Relaxed structures from a DFT study of interstitial H at the Si core of the Frank partial of vacancy type in SiC (P63mc)

They can include metastable forms and reference structures, such as a clean host or a free molecule. Learned potentials proposed many of the starting structures, and made any amorphous part.

The defect in the perfect supercell (C384HSi384, net moment 0.9 μB), relaxed in r2SCAN:
769
Lattice="15.992 -20.1532 0 15.992 20.1532 0 0 0 12.3107" pbc="T T T"
C 16.001 -18.28 0.004
Si 17.786 -17.633 0.003
C 17.768 -15.743 0.004
Si 15.992 -15.118 0.005
C 10.661 -13.229 0.001
C 15.991 -13.231 0.001
C 21.323 -13.227 0.001
Si 14.214 -12.598 0.001
Si 19.546 -12.596 0.001
C 8.885 -10.702 -0.001
C 14.215 -10.704 0
C 19.546 -10.703 0
Si 10.662 -10.079 0
Si 15.992 -10.079 0
Si 21.323 -10.078 0
C 10.661 -8.19 0.001
C 15.991 -8.191 0
C 21.322 -8.189 0
Si 7.109 -7.559 0.001
Si 12.438 -7.559 0.001
Si 17.768 -7.559 0
Si 23.098 -7.559 0
C 7.108 -5.664 0.002
C 12.438 -5.664 0.001
C 17.767 -5.664 0.001
C 23.097 -5.664 0
Si 5.333 -5.042 0.002
Si 10.662 -5.04 0.001
Si 15.991 -5.04 0.001
Si 21.32 -5.04 0
Si 26.648 -5.043 0.001
C 5.334 -3.152 0.002
C 10.662 -3.152 0.001
C 15.991 -3.151 0
C 21.32 -3.151 -0.001
C 26.649 -3.151 -0.001
Si 3.561 -2.522 0.002
Si 8.887 -2.52 0.001
Si 14.215 -2.52 0
Si 19.543 -2.52 -0.001
C 3.561 -0.627 0.002
C 8.887 -0.625 0
C 14.215 -0.625 0
C 30.193 -0.576 0.02
Si 0.145 -0.006 0.026
Si 5.34 -0.001 0.001
Si 10.663 -0.001 0
Si 15.991 -0.001 -0.001
Si 26.636 0.004 0.002
C 5.334 1.888 0.002
C 10.662 1.888 0.001
C 15.991 1.888 0
Si 7.112 2.519 0.002
Si 12.439 2.519 0.001
Si 17.767 2.519 -0.001
Si 23.094 2.519 -0.001
Si 28.419 2.517 0.002
C 7.108 4.413 0.003
C 12.438 4.414 0.001
C 17.767 4.414 0.001
C 23.096 4.413 0.001
C 28.427 4.408 0.003
Si 5.332 5.038 0.003
Si 10.661 5.037 0.001
Si 15.99 5.037 0.001
Si 21.319 5.037 0.001
Si 26.648 5.037 0.002
C 10.661 6.927 0.001
C 15.991 6.927 0
C 21.321 6.926 0
Si 8.885 7.557 0.001
Si 14.214 7.558 0
Si 19.544 7.557 0
Si 24.875 7.557 0
C 8.885 9.452 -0.001
C 19.546 9.452 -0.001
Si 10.661 10.076 -0.001
Si 15.992 10.076 -0.001
Si 21.323 10.075 -0.001
C 10.661 11.966 -0.001
C 15.992 11.967 0
C 21.323 11.964 0
Si 12.437 12.596 0
Si 17.769 12.595 0
C 12.437 14.496 0
C 17.767 14.494 0.002
Si 15.991 15.112 0.001
Si 15.105 -17.636 1.55
C 15.102 -15.746 1.543
Si 13.324 -15.118 1.542
Si 18.659 -15.116 1.544
C 13.326 -13.231 1.54
C 18.657 -13.229 1.54
Si 11.549 -12.597 1.54
Si 16.881 -12.597 1.54
C 11.55 -10.703 1.538
C 16.88 -10.703 1.538
C 22.211 -10.702 1.538
Si 7.996 -10.078 1.538
Si 13.327 -10.079 1.539
Si 18.657 -10.078 1.539
C 7.996 -8.19 1.539
C 13.326 -8.191 1.539
C 18.657 -8.19 1.539
C 23.987 -8.189 1.538
Si 9.773 -7.559 1.54
Si 15.103 -7.559 1.539
Si 20.433 -7.559 1.539
Si 25.763 -7.559 1.538
C 9.773 -5.664 1.54
C 15.103 -5.664 1.54
C 20.432 -5.664 1.539
C 25.762 -5.663 1.539
Si 7.997 -5.04 1.541
Si 13.326 -5.04 1.54
Si 18.655 -5.04 1.539
Si 23.984 -5.04 1.539
C 2.671 -3.154 1.541
C 7.998 -3.152 1.54
C 13.327 -3.152 1.539
C 18.656 -3.152 1.538
C 23.985 -3.151 1.538
C 29.325 -3.122 1.525
Si 6.223 -2.52 1.541
Si 11.551 -2.52 1.54
Si 16.879 -2.52 1.539
Si 22.206 -2.52 1.538
Si 27.532 -2.518 1.536
C 6.223 -0.626 1.54
C 11.551 -0.625 1.539
C 16.879 -0.625 1.538
C 22.207 -0.625 1.537
C 27.526 -0.626 1.54
Si 2.694 0.002 1.55
Si 8 -0.001 1.54
Si 13.327 -0.001 1.539
Si 18.655 -0.001 1.538
Si 23.98 0.001 1.538
C 2.672 1.887 1.544
C 7.999 1.888 1.54
C 13.326 1.888 1.539
C 18.655 1.888 1.538
C 23.983 1.888 1.538
C 29.316 1.884 1.542
Si 4.45 2.521 1.543
Si 9.775 2.519 1.54
Si 15.103 2.519 1.539
Si 20.43 2.519 1.538
Si 25.756 2.521 1.54
C 4.443 4.414 1.542
C 9.773 4.414 1.541
C 15.102 4.414 1.54
C 20.432 4.414 1.54
C 25.761 4.414 1.541
Si 7.997 5.038 1.541
Si 13.326 5.038 1.54
Si 18.655 5.037 1.539
Si 23.984 5.038 1.54
C 7.996 6.926 1.54
C 13.326 6.927 1.539
C 18.656 6.927 1.539
C 23.986 6.926 1.539
Si 6.22 7.557 1.54
Si 11.55 7.558 1.539
Si 16.879 7.557 1.539
Si 22.209 7.557 1.539
C 11.55 9.453 1.538
C 16.88 9.453 1.538
C 22.211 9.451 1.538
Si 7.996 10.075 1.538
Si 13.327 10.076 1.538
Si 18.657 10.075 1.538
C 13.327 11.967 1.538
C 18.657 11.966 1.538
Si 15.103 12.596 1.539
Si 20.435 12.594 1.539
C 15.103 14.495 1.54
C 20.435 14.488 1.541
Si 13.328 15.12 1.534
Si 18.661 15.11 1.542
C 0.916 -0.637 1.568
Si 29.277 0.008 1.605
Si 16.892 17.623 1.55
C 15.996 -18.266 3.083
Si 17.776 -17.633 3.084
C 17.768 -15.741 3.082
Si 15.992 -15.116 3.082
C 10.66 -13.228 3.078
C 15.991 -13.229 3.079
C 21.323 -13.227 3.079
Si 14.214 -12.597 3.079
Si 19.546 -12.597 3.079
C 8.884 -10.702 3.077
C 14.215 -10.703 3.077
C 19.546 -10.703 3.078
Si 10.662 -10.078 3.077
Si 15.992 -10.079 3.077
Si 21.323 -10.078 3.077
C 10.661 -8.19 3.078
C 15.991 -8.191 3.078
C 21.322 -8.19 3.077
Si 7.108 -7.559 3.078
Si 12.438 -7.559 3.078
Si 17.768 -7.559 3.078
Si 23.098 -7.559 3.077
C 7.108 -5.664 3.079
C 12.438 -5.664 3.079
C 17.767 -5.664 3.078
C 23.097 -5.664 3.078
Si 5.332 -5.041 3.08
Si 10.662 -5.04 3.079
Si 15.991 -5.04 3.079
Si 21.32 -5.04 3.078
Si 26.65 -5.04 3.077
C 5.334 -3.152 3.08
C 10.662 -3.152 3.079
C 15.991 -3.151 3.078
C 21.32 -3.152 3.077
C 26.653 -3.15 3.075
Si 3.561 -2.522 3.082
Si 8.887 -2.52 3.079
Si 14.215 -2.52 3.078
Si 19.543 -2.52 3.077
Si 24.872 -2.52 3.076
C 3.566 -0.627 3.085
C 8.887 -0.625 3.078
C 14.215 -0.625 3.077
C 19.543 -0.625 3.076
C 24.87 -0.625 3.076
C 30.212 -0.626 3.089
Si 0.005 0.004 3.092
Si 5.342 0 3.082
Si 10.664 -0.001 3.078
Si 15.991 -0.001 3.077
Si 21.318 -0.001 3.076
Si 26.641 0.003 3.084
C 5.335 1.887 3.081
C 10.663 1.888 3.079
C 15.991 1.888 3.077
C 21.319 1.888 3.076
C 26.648 1.889 3.077
Si 7.112 2.519 3.08
Si 12.439 2.519 3.078
Si 17.766 2.519 3.077
Si 23.095 2.519 3.077
Si 28.424 2.521 3.084
C 7.108 4.413 3.08
C 12.438 4.414 3.079
C 17.767 4.414 3.078
C 23.096 4.413 3.079
C 28.427 4.413 3.081
Si 5.332 5.038 3.081
Si 10.661 5.037 3.079
Si 15.99 5.037 3.078
Si 21.319 5.038 3.078
Si 26.649 5.038 3.08
C 10.661 6.927 3.078
C 15.991 6.927 3.078
C 21.321 6.926 3.078
Si 8.885 7.557 3.078
Si 14.214 7.558 3.078
Si 19.544 7.557 3.078
Si 24.875 7.557 3.078
C 8.885 9.453 3.077
C 14.215 9.453 3.076
C 19.545 9.452 3.077
Si 10.662 10.076 3.077
Si 15.992 10.076 3.076
Si 21.323 10.075 3.077
C 10.662 11.967 3.076
C 15.992 11.966 3.077
C 21.323 11.964 3.078
Si 12.438 12.598 3.075
Si 17.77 12.594 3.078
C 12.439 14.498 3.074
C 17.768 14.49 3.08
Si 15.993 15.11 3.082
C 15.993 17.002 3.081
Si 14.22 17.635 3.082
Si 15.102 -17.632 4.622
C 15.101 -15.74 4.62
Si 13.324 -15.115 4.62
Si 18.658 -15.116 4.62
C 13.325 -13.228 4.618
C 18.657 -13.228 4.618
Si 11.548 -12.596 4.617
Si 16.88 -12.597 4.618
C 11.55 -10.702 4.616
C 16.88 -10.703 4.616
C 22.211 -10.702 4.616
Si 7.996 -10.078 4.616
Si 13.326 -10.078 4.616
Si 18.657 -10.078 4.617
C 7.996 -8.19 4.617
C 13.326 -8.19 4.617
C 18.657 -8.19 4.617
C 23.987 -8.189 4.616
Si 9.773 -7.559 4.617
Si 15.103 -7.559 4.617
Si 20.433 -7.559 4.616
Si 25.764 -7.559 4.615
C 9.773 -5.664 4.618
C 15.103 -5.664 4.617
C 20.432 -5.664 4.617
C 25.763 -5.663 4.616
Si 7.997 -5.04 4.618
Si 13.326 -5.04 4.618
Si 18.655 -5.04 4.617
Si 23.985 -5.04 4.616
C 2.667 -3.151 4.618
C 7.998 -3.152 4.618
C 13.327 -3.152 4.617
C 18.655 -3.152 4.616
C 23.986 -3.151 4.615
C 29.318 -3.151 4.613
Si 6.223 -2.52 4.619
Si 11.551 -2.52 4.617
Si 16.879 -2.52 4.616
Si 22.207 -2.52 4.615
Si 27.539 -2.52 4.615
C 0.892 -0.626 4.621
C 6.225 -0.626 4.619
C 11.551 -0.625 4.617
C 16.879 -0.625 4.615
C 22.207 -0.625 4.614
C 27.54 -0.625 4.614
Si 2.671 0.001 4.621
Si 8.001 -0.001 4.618
Si 13.327 -0.001 4.616
Si 18.654 -0.001 4.615
Si 23.981 0.001 4.615
Si 29.314 0.003 4.624
C 2.669 1.887 4.62
C 7.999 1.888 4.619
C 13.327 1.888 4.617
C 18.654 1.888 4.615
C 23.983 1.888 4.615
C 29.318 1.888 4.618
Si 4.446 2.519 4.619
Si 9.775 2.519 4.618
Si 15.103 2.519 4.616
Si 20.43 2.519 4.615
Si 25.758 2.521 4.617
C 4.442 4.413 4.62
C 9.773 4.414 4.618
C 15.102 4.414 4.617
C 20.431 4.414 4.617
C 25.761 4.414 4.619
Si 7.997 5.037 4.619
Si 13.326 5.038 4.617
Si 18.655 5.038 4.617
Si 23.984 5.038 4.618
C 7.996 6.926 4.617
C 13.326 6.927 4.617
C 18.656 6.927 4.616
C 23.986 6.926 4.617
Si 6.22 7.557 4.618
Si 11.55 7.557 4.617
Si 16.879 7.557 4.616
Si 22.209 7.557 4.617
C 11.55 9.453 4.615
C 16.88 9.453 4.615
C 22.211 9.452 4.616
Si 7.996 10.075 4.616
Si 13.326 10.076 4.615
Si 18.657 10.075 4.616
C 13.326 11.967 4.614
C 18.657 11.964 4.617
Si 15.103 12.594 4.617
Si 20.435 12.594 4.617
C 15.102 14.49 4.618
C 20.434 14.489 4.619
Si 13.326 15.113 4.617
Si 18.659 15.112 4.619
Si 16.885 17.633 4.621
C 15.993 -18.266 6.158
Si 17.772 -17.636 6.158
C 17.768 -15.742 6.159
Si 15.992 -15.116 6.159
C 10.66 -13.227 6.156
C 15.991 -13.229 6.157
C 21.323 -13.227 6.157
Si 14.214 -12.597 6.156
Si 19.546 -12.597 6.157
C 8.884 -10.702 6.155
C 14.215 -10.703 6.155
C 19.546 -10.702 6.155
Si 10.661 -10.078 6.155
Si 15.992 -10.079 6.155
Si 21.323 -10.078 6.155
C 10.661 -8.19 6.156
C 15.992 -8.19 6.156
C 21.322 -8.19 6.155
Si 7.108 -7.559 6.156
Si 12.438 -7.559 6.156
Si 17.768 -7.559 6.155
Si 23.098 -7.559 6.155
C 7.108 -5.664 6.157
C 12.438 -5.664 6.157
C 17.767 -5.664 6.156
C 23.098 -5.664 6.155
Si 5.332 -5.041 6.157
Si 10.662 -5.04 6.157
Si 15.991 -5.04 6.156
Si 21.32 -5.04 6.155
Si 26.65 -5.042 6.154
C 5.332 -3.152 6.157
C 10.662 -3.152 6.156
C 15.991 -3.151 6.155
C 21.32 -3.152 6.154
C 26.651 -3.152 6.153
Si 3.558 -2.52 6.157
Si 8.887 -2.52 6.157
Si 14.215 -2.52 6.156
Si 19.543 -2.52 6.154
Si 24.872 -2.52 6.153
C 3.557 -0.626 6.157
C 8.888 -0.625 6.156
C 14.215 -0.625 6.155
C 19.542 -0.625 6.153
C 24.873 -0.625 6.152
C 30.209 -0.626 6.154
Si 0.004 0.001 6.159
Si 5.336 -0.001 6.157
Si 10.664 -0.001 6.156
Si 15.991 -0.001 6.154
Si 21.317 0 6.153
Si 26.646 0.001 6.151
C 5.333 1.887 6.158
C 10.663 1.888 6.156
C 15.991 1.888 6.155
C 21.318 1.888 6.154
C 26.65 1.888 6.154
Si 7.111 2.519 6.157
Si 12.439 2.519 6.156
Si 17.767 2.519 6.155
Si 23.093 2.519 6.154
Si 28.426 2.522 6.155
C 7.108 4.413 6.158
C 12.438 4.414 6.157
C 17.767 4.414 6.156
C 23.096 4.414 6.156
C 28.427 4.414 6.158
Si 5.331 5.037 6.158
Si 10.661 5.037 6.157
Si 15.99 5.037 6.156
Si 21.319 5.037 6.156
Si 26.649 5.039 6.157
C 10.661 6.927 6.156
C 15.991 6.927 6.155
C 21.321 6.926 6.155
Si 8.885 7.557 6.156
Si 14.214 7.558 6.155
Si 19.544 7.557 6.155
Si 24.875 7.557 6.155
C 8.884 9.452 6.155
C 14.215 9.454 6.154
C 19.546 9.452 6.154
Si 10.661 10.075 6.154
Si 15.992 10.075 6.154
Si 21.323 10.075 6.155
C 10.661 11.964 6.154
C 15.992 11.965 6.155
C 21.323 11.964 6.156
Si 12.437 12.594 6.154
Si 17.769 12.594 6.156
C 12.436 14.49 6.154
C 17.768 14.49 6.157
Si 15.992 15.112 6.156
C 15.992 17.002 6.156
Si 14.216 17.632 6.152
Si 15.101 -17.633 7.692
C 15.101 -15.741 7.698
Si 13.324 -15.115 7.696
Si 18.658 -15.116 7.697
C 13.325 -13.229 7.696
C 18.657 -13.229 7.696
Si 11.548 -12.596 7.695
Si 16.88 -12.597 7.696
C 11.55 -10.702 7.694
C 16.88 -10.703 7.694
C 22.211 -10.702 7.694
Si 7.996 -10.078 7.694
Si 13.326 -10.078 7.694
Si 18.657 -10.078 7.694
C 7.996 -8.19 7.695
C 13.326 -8.19 7.695
C 18.657 -8.19 7.694
C 23.987 -8.189 7.693
Si 9.773 -7.559 7.695
Si 15.103 -7.559 7.695
Si 20.433 -7.559 7.694
Si 25.763 -7.56 7.693
C 9.773 -5.664 7.696
C 15.103 -5.665 7.695
C 20.433 -5.664 7.694
C 25.762 -5.665 7.693
Si 7.997 -5.04 7.696
Si 13.326 -5.04 7.695
Si 18.655 -5.04 7.695
Si 23.984 -5.041 7.693
C 2.667 -3.151 7.695
C 7.998 -3.152 7.695
C 13.327 -3.152 7.695
C 18.656 -3.152 7.694
C 23.985 -3.152 7.691
C 29.316 -3.152 7.689
Si 6.223 -2.52 7.695
Si 11.551 -2.52 7.695
Si 16.879 -2.52 7.694
Si 22.206 -2.52 7.692
Si 27.537 -2.521 7.689
C 0.889 -0.626 7.698
C 6.223 -0.626 7.694
C 11.551 -0.625 7.694
C 16.879 -0.625 7.693
C 22.205 -0.626 7.691
C 27.538 -0.626 7.689
Si 2.669 0 7.694
Si 8 -0.001 7.695
Si 13.327 -0.001 7.694
Si 18.655 -0.001 7.693
Si 23.977 0 7.687
Si 29.311 0.003 7.68
C 2.668 1.887 7.696
C 7.998 1.887 7.695
C 13.327 1.888 7.695
C 18.655 1.888 7.693
C 23.982 1.888 7.691
C 29.317 1.887 7.691
Si 4.446 2.519 7.697
Si 9.775 2.519 7.695
Si 15.103 2.519 7.694
Si 20.43 2.519 7.693
Si 25.756 2.522 7.691
C 4.442 4.413 7.697
C 9.773 4.414 7.696
C 15.102 4.414 7.695
C 20.432 4.414 7.695
C 25.761 4.414 7.696
Si 7.997 5.037 7.696
Si 13.326 5.038 7.695
Si 18.655 5.037 7.695
Si 23.983 5.038 7.695
C 7.996 6.926 7.695
C 13.326 6.927 7.694
C 18.656 6.926 7.694
C 23.986 6.926 7.694
Si 6.22 7.557 7.695
Si 11.55 7.557 7.694
Si 16.879 7.557 7.694
Si 22.209 7.557 7.694
C 11.55 9.453 7.693
C 16.88 9.453 7.693
C 22.211 9.452 7.693
Si 7.996 10.075 7.693
Si 13.326 10.076 7.693
Si 18.657 10.075 7.693
C 13.326 11.966 7.694
C 18.657 11.964 7.694
Si 15.103 12.594 7.694
Si 20.435 12.594 7.695
C 15.102 14.49 7.695
C 20.434 14.489 7.696
Si 13.325 15.111 7.692
Si 18.659 15.112 7.695
Si 16.884 17.632 7.692
C 15.993 -18.267 9.233
Si 17.775 -17.634 9.234
C 17.768 -15.742 9.237
Si 15.992 -15.117 9.235
C 10.66 -13.228 9.233
C 15.991 -13.23 9.235
C 21.323 -13.228 9.234
Si 14.214 -12.597 9.234
Si 19.546 -12.597 9.234
C 8.885 -10.702 9.232
C 14.215 -10.704 9.233
C 19.546 -10.703 9.233
Si 10.662 -10.078 9.233
Si 15.992 -10.079 9.233
Si 21.323 -10.078 9.233
C 10.661 -8.19 9.233
C 15.991 -8.191 9.233
C 21.322 -8.19 9.233
Si 7.108 -7.559 9.234
Si 12.438 -7.559 9.234
Si 17.768 -7.559 9.233
Si 23.098 -7.559 9.232
C 7.108 -5.664 9.235
C 12.438 -5.665 9.234
C 17.767 -5.664 9.234
C 23.097 -5.664 9.233
Si 5.332 -5.041 9.235
Si 10.662 -5.04 9.234
Si 15.991 -5.04 9.234
Si 21.32 -5.04 9.233
Si 26.648 -5.043 9.231
C 5.333 -3.152 9.234
C 10.662 -3.152 9.234
C 15.991 -3.151 9.233
C 21.32 -3.152 9.232
C 26.648 -3.154 9.228
Si 3.56 -2.521 9.232
Si 8.886 -2.52 9.234
Si 14.215 -2.52 9.233
Si 19.543 -2.52 9.232
Si 24.868 -2.521 9.229
C 3.56 -0.627 9.231
C 8.887 -0.625 9.233
C 14.215 -0.625 9.233
C 19.543 -0.625 9.231
C 24.864 -0.626 9.226
C 30.208 -0.631 9.222
Si 0.004 0.004 9.23
Si 5.339 -0.001 9.233
Si 10.664 -0.001 9.233
Si 15.991 -0.001 9.232
Si 21.318 -0.001 9.23
Si 26.629 0.003 9.214
C 5.334 1.887 9.235
C 10.662 1.888 9.234
C 15.991 1.888 9.233
C 21.319 1.888 9.231
C 26.645 1.888 9.229
Si 7.111 2.518 9.234
Si 12.439 2.519 9.233
Si 17.767 2.519 9.232
Si 23.094 2.519 9.231
Si 28.42 2.52 9.222
C 7.107 4.413 9.235
C 12.438 4.414 9.234
C 17.767 4.414 9.234
C 23.096 4.413 9.234
C 28.427 4.411 9.236
Si 5.331 5.037 9.235
Si 10.661 5.037 9.234
Si 15.99 5.037 9.234
Si 21.319 5.037 9.234
Si 26.648 5.038 9.235
C 10.661 6.927 9.233
C 15.991 6.927 9.233
C 21.321 6.926 9.233
Si 8.885 7.557 9.234
Si 14.214 7.557 9.233
Si 19.544 7.557 9.233
Si 24.875 7.557 9.233
C 8.885 9.452 9.232
C 14.215 9.453 9.232
C 19.545 9.452 9.232
Si 10.661 10.075 9.232
Si 15.992 10.075 9.232
Si 21.323 10.075 9.232
C 10.661 11.966 9.232
C 15.992 11.966 9.233
C 21.323 11.964 9.233
Si 12.437 12.595 9.233
Si 17.769 12.594 9.233
C 12.437 14.495 9.234
C 17.768 14.49 9.235
Si 15.993 15.109 9.232
C 15.993 17.002 9.232
Si 14.217 17.626 9.219
Si 29.224 -0.006 10.664
Si 15.108 -17.633 10.764
C 15.1 -15.747 10.778
Si 13.323 -15.118 10.775
Si 18.658 -15.116 10.774
C 13.326 -13.231 10.773
C 18.657 -13.229 10.774
Si 11.548 -12.597 10.772
Si 16.881 -12.597 10.773
C 11.55 -10.703 10.771
C 16.88 -10.704 10.772
C 22.211 -10.702 10.771
Si 7.996 -10.078 10.771
Si 13.326 -10.079 10.772
Si 18.657 -10.078 10.772
C 7.996 -8.19 10.772
C 13.326 -8.191 10.772
C 18.657 -8.19 10.772
C 23.987 -8.189 10.771
Si 9.773 -7.559 10.773
Si 15.103 -7.559 10.772
Si 20.433 -7.559 10.772
Si 25.763 -7.559 10.771
C 9.773 -5.664 10.773
C 15.103 -5.664 10.773
C 20.432 -5.664 10.772
C 25.763 -5.663 10.772
Si 7.997 -5.041 10.773
Si 13.326 -5.04 10.773
Si 18.655 -5.04 10.772
Si 23.984 -5.041 10.772
C 2.67 -3.152 10.772
C 7.998 -3.152 10.773
C 13.327 -3.152 10.772
C 18.656 -3.152 10.771
C 23.985 -3.151 10.77
C 29.318 -3.135 10.767
Si 6.223 -2.52 10.773
Si 11.551 -2.52 10.773
Si 16.879 -2.52 10.772
Si 22.206 -2.52 10.77
Si 27.525 -2.53 10.767
C 0.901 -0.632 10.766
C 6.223 -0.626 10.772
C 11.551 -0.625 10.772
C 16.879 -0.625 10.771
C 22.207 -0.626 10.769
C 27.502 -0.637 10.762
Si 2.686 0.002 10.769
Si 8 -0.001 10.772
Si 13.327 -0.001 10.771
Si 18.655 -0.001 10.77
Si 23.979 0.001 10.769
C 2.671 1.887 10.773
C 7.998 1.888 10.773
C 13.327 1.888 10.772
C 18.655 1.888 10.771
C 23.983 1.887 10.77
C 29.311 1.874 10.767
Si 4.449 2.52 10.773
Si 9.775 2.519 10.773
Si 15.103 2.519 10.772
Si 20.43 2.519 10.771
Si 25.755 2.52 10.769
C 4.442 4.413 10.775
C 9.773 4.414 10.774
C 15.102 4.414 10.773
C 20.431 4.413 10.773
C 25.761 4.413 10.774
Si 7.997 5.037 10.774
Si 13.326 5.037 10.773
Si 18.655 5.037 10.772
Si 23.983 5.037 10.773
C 7.996 6.926 10.773
C 13.326 6.927 10.772
C 18.656 6.927 10.772
C 23.986 6.926 10.772
Si 6.22 7.557 10.773
Si 11.55 7.557 10.772
Si 16.879 7.557 10.772
Si 22.209 7.557 10.772
C 11.55 9.453 10.771
C 16.88 9.453 10.771
C 22.211 9.451 10.771
Si 7.996 10.075 10.771
Si 13.326 10.076 10.771
Si 18.657 10.075 10.771
C 13.326 11.967 10.771
C 18.657 11.966 10.772
Si 15.103 12.595 10.772
Si 20.435 12.594 10.772
C 15.102 14.494 10.773
C 20.435 14.489 10.774
Si 13.326 15.112 10.772
Si 18.66 15.111 10.772
Si 16.892 17.625 10.764
H 30.373 0.483 12.041
Si 24.868 -2.52 12.309
C 19.543 -0.625 12.309
C 24.869 -0.625 12.309
Si 21.318 -0.001 12.309
C 21.319 1.888 12.309
C 26.646 1.887 12.309
C 14.215 9.454 12.309
C 15.996 17.017 12.309
Si 14.227 17.612 12.29
